Relaxed structures: Fm-3m LiF(100) on Cmc21 Bi2GeO5(110)

6 cells of LiF(100) on 1 of Bi2GeO5(110), with [011] along [001]; the film is strained by −1.3% and −4.5% in the plane and +2.3% along its normal. The learned potential PET-MAD placed the film on the substrate, for up to three pairs of terminations. DFT then relaxed up to 6 Å on each side of the interface, with the rest of the substrate held and the rest of the film rigid, and the same atoms of each slab alone.

The interface (16 Bi, 54 F, 8 Ge, 54 Li and 40 O atoms), relaxed in r2SCAN+rVV10:
172
Lattice="5.356 0 0 0 8.3015 0 0 0 51.84" pbc="T T F"
Bi 4.975 4.072 6.808
O 3.476 5.552 7.183
O 3.787 2.497 7.392
O 0.701 3.326 8.419
Ge 2.99 6.582 8.496
O 3.189 8.277 8.49
Bi 5.094 1.25 8.613
O 1.252 6.256 8.801
Bi 2.475 3.513 9.885
O 3.907 5.916 9.894
Ge 0.277 6.038 10.293
O 4.147 1.88 10.41
O 1.452 1.786 10.608
O 0.794 4.546 10.985
O 0.457 7.396 11.343
Bi 2.665 0.076 11.476
Bi 5.35 2.529 12.154
O 3.13 3.69 12.188
O 4.139 0.833 13.047
O 1.461 0.799 13.145
O 3.13 6.559 13.192
Ge 2.844 4.867 13.425
Bi 0.017 7.514 13.834
O 1.132 4.69 13.931
O 3.81 4.366 14.859
Bi 2.695 1.542 14.956
Ge 0.166 4.189 15.364
O 0.452 2.497 15.597
O 4.139 8.257 15.644
O 1.461 8.222 15.743
O 0.452 5.366 16.601
Bi 2.695 6.513 16.695
Bi 0.017 0.732 17.27
O 3.13 1.878 17.364
O 4.139 7.324 18.223
O 1.461 7.289 18.321
O 3.13 4.748 18.368
Ge 2.844 3.056 18.601
Bi 0.017 5.703 19.01
O 1.132 2.879 19.107
O 3.81 2.554 20.035
Bi 2.695 8.032 20.132
Ge 0.166 2.378 20.54
O 0.452 0.685 20.773
O 4.139 6.446 20.82
O 1.461 6.411 20.919
O 0.464 3.547 21.789
Bi 2.647 4.823 21.983
O 3.31 0.36 22.35
Bi 5.326 7.299 22.433
O 4.078 5.654 23.543
O 1.428 5.621 23.635
Ge 2.833 1.176 23.77
O 2.868 2.898 24.045
O 1.179 0.652 24.111
Bi 0.001 4.032 24.37
O 3.857 0.508 25.083
Bi 2.614 6.222 25.529
Ge 0.214 0.544 25.634
O 1.424 4.521 26.09
O 4.067 4.613 26.139
O 0.551 7.314 26.303
O 0.486 2.051 26.427
Bi 2.753 2.907 26.468
Li 0.245 4.763 27.706
F 2.177 6.182 28.247
Li 0.697 7.439 28.314
Li 0.568 1.94 28.546
F 1.959 3.379 28.6
F 4.675 0.543 28.708
F 2.029 0.623 28.673
F 4.531 3.316 28.654
F 4.745 6.088 28.74
Li 3.391 7.496 28.792
Li 3.317 4.838 28.859
Li 3.386 1.835 29.02
Li 1.956 0.555 30.747
F 0.647 1.971 30.729
F 3.312 4.741 30.739
Li 4.744 6.098 30.689
F 3.331 7.477 30.731
Li 4.723 0.533 30.782
F 3.327 1.962 30.811
Li 1.945 3.371 30.797
Li 4.706 3.385 30.751
F 0.681 7.481 30.805
F 0.666 4.728 30.868
Li 1.958 6.105 30.854
F 1.996 0.575 32.806
F 4.678 0.574 32.801
Li 0.656 1.962 32.812
Li 3.334 1.958 32.812
F 1.998 3.341 32.819
F 4.67 3.34 32.815
Li 0.648 4.728 32.823
Li 3.343 4.729 32.83
F 2.006 6.112 32.832
F 4.67 6.114 32.826
Li 0.656 7.488 32.821
Li 3.342 7.491 32.816
Li 1.998 0.576 34.85
Li 4.676 0.576 34.85
F 0.659 1.959 34.85
F 3.337 1.959 34.85
Li 1.998 3.343 34.85
Li 4.676 3.343 34.85
F 0.659 4.726 34.85
F 3.337 4.726 34.85
Li 1.998 6.11 34.85
Li 4.676 6.11 34.85
F 0.659 7.494 34.85
F 3.337 7.494 34.85
F 1.998 0.576 36.878
F 4.676 0.576 36.878
Li 0.659 1.959 36.878
Li 3.337 1.959 36.878
F 1.998 3.343 36.878
F 4.676 3.343 36.878
Li 0.659 4.726 36.878
Li 3.337 4.726 36.878
F 1.998 6.11 36.878
F 4.676 6.11 36.878
Li 0.659 7.494 36.878
Li 3.337 7.494 36.878
Li 1.998 0.576 38.906
Li 4.676 0.576 38.906
F 0.659 1.959 38.906
F 3.337 1.959 38.906
Li 1.998 3.343 38.906
Li 4.676 3.343 38.906
F 0.659 4.726 38.906
F 3.337 4.726 38.906
Li 1.998 6.11 38.906
Li 4.676 6.11 38.906
F 0.659 7.494 38.906
F 3.337 7.494 38.906
F 1.998 0.576 40.934
F 4.676 0.576 40.934
Li 0.659 1.959 40.934
Li 3.337 1.959 40.934
F 1.998 3.343 40.934
F 4.676 3.343 40.934
Li 0.659 4.726 40.934
Li 3.337 4.726 40.934
F 1.998 6.11 40.934
F 4.676 6.11 40.934
Li 0.659 7.494 40.934
Li 3.337 7.494 40.934
Li 2.002 0.576 42.973
Li 4.68 0.576 42.973
F 0.662 1.959 42.968
F 3.341 1.959 42.968
Li 2.002 3.343 42.973
Li 4.68 3.343 42.973
F 0.662 4.726 42.968
F 3.341 4.726 42.968
Li 2.002 6.11 42.973
Li 4.68 6.11 42.973
F 0.662 7.494 42.968
F 3.341 7.494 42.968
Li 0.662 1.957 44.948
Li 3.34 1.957 44.948
Li 0.662 4.724 44.948
Li 3.34 4.724 44.948
Li 0.662 7.492 44.948
Li 3.34 7.492 44.948
F 2.003 0.575 45.03
F 4.681 0.575 45.03
F 2.003 3.343 45.03
F 4.681 3.343 45.03
F 2.003 6.11 45.03
F 4.681 6.11 45.03

The strained slab of Fm-3m LiF(100) alone (54 F and 54 Li atoms), relaxed in r2SCAN+rVV10:
108
Lattice="5.356 0 0 0 8.3015 0 0 0 30.24" pbc="T T F"
F 2.01 0.572 6.982
F 4.688 0.572 6.981
Li 0.67 1.956 7.04
Li 3.349 1.956 7.039
F 2.01 3.339 6.982
F 4.688 3.339 6.982
Li 0.671 4.723 7.041
Li 3.349 4.722 7.04
F 2.01 6.107 6.982
F 4.688 6.107 6.983
Li 0.671 7.49 7.04
Li 3.348 7.49 7.04
Li 2.009 0.573 9.022
Li 4.687 0.573 9.023
F 0.67 1.956 9.033
F 3.348 1.956 9.033
Li 2.009 3.339 9.022
Li 4.687 3.339 9.023
F 0.67 4.723 9.033
F 3.348 4.723 9.033
Li 2.009 6.107 9.024
Li 4.686 6.107 9.018
F 0.67 7.491 9.033
F 3.348 7.491 9.033
F 2.008 0.573 11.063
F 4.686 0.573 11.063
Li 0.669 1.957 11.063
Li 3.347 1.957 11.063
F 2.008 3.34 11.063
F 4.686 3.34 11.063
Li 0.668 4.724 11.063
Li 3.347 4.724 11.063
F 2.008 6.107 11.062
F 4.686 6.107 11.063
Li 0.669 7.491 11.063
Li 3.347 7.491 11.063
Li 2.007 0.574 13.093
Li 4.685 0.574 13.093
F 0.668 1.957 13.093
F 3.346 1.957 13.093
Li 2.007 3.341 13.093
Li 4.685 3.341 13.093
F 0.668 4.724 13.093
F 3.346 4.724 13.093
Li 2.007 6.108 13.093
Li 4.685 6.108 13.093
F 0.668 7.492 13.093
F 3.346 7.492 13.093
F 2.007 0.574 15.121
F 4.685 0.574 15.121
Li 0.668 1.957 15.121
Li 3.346 1.957 15.121
F 2.007 3.341 15.121
F 4.685 3.341 15.121
Li 0.668 4.724 15.121
Li 3.346 4.724 15.121
F 2.007 6.108 15.121
F 4.685 6.108 15.121
Li 0.668 7.492 15.121
Li 3.346 7.492 15.121
Li 2.007 0.574 17.149
Li 4.685 0.574 17.149
F 0.668 1.957 17.149
F 3.346 1.957 17.149
Li 2.007 3.341 17.149
Li 4.685 3.341 17.149
F 0.668 4.724 17.149
F 3.346 4.724 17.149
Li 2.007 6.108 17.149
Li 4.685 6.108 17.149
F 0.668 7.492 17.149
F 3.346 7.492 17.149
F 2.007 0.574 19.178
F 4.685 0.574 19.178
Li 0.668 1.957 19.178
Li 3.346 1.957 19.178
F 2.007 3.341 19.178
F 4.685 3.341 19.178
Li 0.668 4.724 19.178
Li 3.346 4.724 19.178
F 2.007 6.108 19.178
F 4.685 6.108 19.178
Li 0.668 7.492 19.178
Li 3.346 7.492 19.178
Li 2.01 0.574 21.217
Li 4.688 0.574 21.217
F 0.671 1.957 21.211
F 3.349 1.957 21.211
Li 2.01 3.341 21.217
Li 4.688 3.341 21.217
F 0.671 4.724 21.211
F 3.349 4.724 21.211
Li 2.01 6.108 21.217
Li 4.688 6.108 21.217
F 0.671 7.491 21.211
F 3.349 7.491 21.211
Li 0.671 1.955 23.192
Li 3.349 1.955 23.192
Li 0.671 4.722 23.192
Li 3.349 4.722 23.192
Li 0.671 7.489 23.192
Li 3.349 7.489 23.192
F 2.011 0.573 23.274
F 4.689 0.573 23.274
F 2.011 3.341 23.274
F 4.689 3.341 23.274
F 2.011 6.108 23.274
F 4.689 6.108 23.274
